Relaxed crystal structures

CaThN2 (R-3m), relaxed in r2SCAN:
{"group": "R-3m", "cell": {"a": 3.662, "c": 17.393}, "sites": [["Ca", "3a", 0, 0, 0], ["Th", "3b", 0, 0, 0.5], ["N", "6c", 0, 0, 0.2416]]}

SrCeN2 (R-3m), relaxed in r2SCAN:
{"group": "R-3m", "cell": {"a": 3.638, "c": 17.948}, "sites": [["Sr", "3a", 0, 0, 0], ["Ce", "3b", 0, 0, 0.5], ["N", "6c", 0, 0, 0.2357]]}
